Relaxed structures: P4/nmm BiOCl(001) on Pnma Sb2Se3(100)

3 cells of BiOCl(001) on 1 of Sb2Se3(100), with [100] along [010]; the film is strained by +2.5% and −0.4% in the plane and −1.2% along its normal. The learned potential PET-MAD placed the film on the substrate, for up to three pairs of terminations. DFT then relaxed up to 6 Å on each side of the interface, with the rest of the substrate held and the rest of the film rigid, and the same atoms of each slab alone.

The interface (18 Bi, 18 Cl, 18 O, 16 Sb and 24 Se atoms), relaxed in r2SCAN+rVV10:
94
Lattice="3.9915 0 0 0 11.6356 0 0 0 60.48" pbc="T T F"
Se 0.994 2.22 7.634
Sb 2.986 0.526 8.506
Se 2.988 5.281 8.452
Se 0.998 10.084 9.63
Sb 0.992 4.043 9.696
Sb 2.988 7.879 10.613
Se 2.992 1.492 10.885
Se 0.994 6.416 11.716
Sb 0.993 11.212 11.959
Se 2.994 9.385 12.784
Se 0.998 3.567 13.738
Sb 2.994 5.378 14.518
Se 2.994 0.633 14.73
Se 0.998 7.304 15.619
Sb 0.998 1.996 15.9
Sb 2.994 9.64 16.619
Se 2.994 4.331 16.9
Se 0.998 11.002 17.789
Sb 0.998 6.258 18.001
Se 2.994 8.068 18.78
Se 0.998 2.251 19.735
Sb 2.994 0.44 20.514
Se 2.994 5.184 20.726
Se 0.998 10.149 21.616
Sb 0.998 3.822 21.896
Sb 2.994 7.814 22.616
Se 2.994 1.487 22.896
Se 0.998 6.451 23.785
Sb 0.998 11.196 23.998
Se 2.994 9.385 24.777
Se 1.026 3.506 25.666
Sb 3.028 5.369 26.475
Se 3.021 0.578 26.773
Se 1.026 7.278 27.516
Sb 1.024 2.077 27.875
Sb 3.022 9.909 28.672
Se 3.023 4.232 28.807
Sb 1.027 6.331 29.915
Se 1.026 11.098 29.961
Se 3.024 8.002 30.772
Cl 1.044 1.823 33.158
Cl 1.044 5.67 33.196
Cl 1.042 9.605 33.277
Bi 3.039 7.652 34.525
Bi 3.039 11.519 34.548
Bi 3.039 3.738 34.554
O 3.04 1.821 35.798
O 1.044 3.75 35.759
O 3.039 5.691 35.775
O 1.044 7.632 35.75
O 3.039 9.578 35.79
O 1.043 11.527 35.771
Bi 1.044 1.817 37.029
Bi 1.043 5.7 37
Bi 1.044 9.572 37.007
Cl 3.039 3.758 38.321
Cl 3.039 7.636 38.321
Cl 3.039 11.515 38.321
Cl 1.043 1.82 40.467
Cl 1.043 5.698 40.467
Cl 1.043 9.577 40.467
Bi 3.039 3.758 41.783
Bi 3.039 7.637 41.783
Bi 3.039 11.515 41.783
O 3.039 1.819 43.037
O 1.043 3.758 43.013
O 3.039 5.698 43.037
O 1.043 7.636 43.013
O 3.039 9.576 43.037
O 1.043 11.515 43.013
Bi 1.044 1.818 44.268
Bi 1.044 5.697 44.268
Bi 1.044 9.575 44.268
Cl 3.039 3.758 45.582
Cl 3.039 7.636 45.582
Cl 3.039 11.515 45.582
Cl 1.043 1.82 47.728
Cl 1.043 5.698 47.728
Cl 1.043 9.577 47.728
Bi 3.033 3.763 49.05
Bi 3.033 7.641 49.05
Bi 3.033 11.52 49.05
O 3.036 1.822 50.297
O 1.041 3.763 50.269
O 3.036 5.7 50.297
O 1.041 7.641 50.269
O 3.036 9.579 50.297
O 1.041 11.52 50.269
Bi 1.034 1.819 51.52
Bi 1.034 5.697 51.52
Bi 1.034 9.576 51.52
Cl 3.038 3.763 52.878
Cl 3.038 7.642 52.878
Cl 3.038 11.52 52.878

The strained slab of P4/nmm BiOCl(001) alone (18 Bi, 18 Cl and 18 O atoms), relaxed in r2SCAN+rVV10:
54
Lattice="3.9915 0 0 0 11.6356 0 0 0 33.6" pbc="T T F"
Cl 1.049 1.815 6.947
Cl 1.05 5.691 6.948
Cl 1.05 9.568 6.947
Bi 3.035 3.747 8.306
Bi 3.036 7.625 8.306
Bi 3.037 11.503 8.305
O 1.048 3.748 9.529
O 1.048 7.627 9.53
O 1.048 11.505 9.529
O 3.044 1.812 9.557
O 3.044 5.69 9.557
O 3.044 9.568 9.558
Bi 1.045 1.811 10.776
Bi 1.045 5.689 10.776
Bi 1.046 9.568 10.777
Cl 3.047 3.746 12.097
Cl 3.047 7.625 12.097
Cl 3.047 11.503 12.097
Cl 1.051 1.808 14.243
Cl 1.051 5.686 14.243
Cl 1.051 9.565 14.243
Bi 3.046 3.747 15.559
Bi 3.046 7.625 15.559
Bi 3.046 11.504 15.559
O 3.047 1.808 16.813
O 1.051 3.746 16.789
O 3.047 5.686 16.813
O 1.051 7.625 16.789
O 3.047 9.565 16.813
O 1.051 11.503 16.789
Bi 1.051 1.806 18.044
Bi 1.051 5.685 18.044
Bi 1.051 9.564 18.044
Cl 3.047 3.746 19.358
Cl 3.047 7.625 19.358
Cl 3.047 11.503 19.358
Cl 1.051 1.808 21.504
Cl 1.051 5.686 21.504
Cl 1.051 9.565 21.504
Bi 3.04 3.751 22.826
Bi 3.04 7.63 22.826
Bi 3.04 11.508 22.826
O 1.048 3.751 24.045
O 1.048 7.63 24.045
O 1.048 11.508 24.045
O 3.043 1.81 24.073
O 3.043 5.689 24.073
O 3.043 9.567 24.073
Bi 1.042 1.807 25.296
Bi 1.042 5.686 25.296
Bi 1.042 9.564 25.296
Cl 3.045 3.751 26.654
Cl 3.045 7.63 26.654
Cl 3.045 11.508 26.654
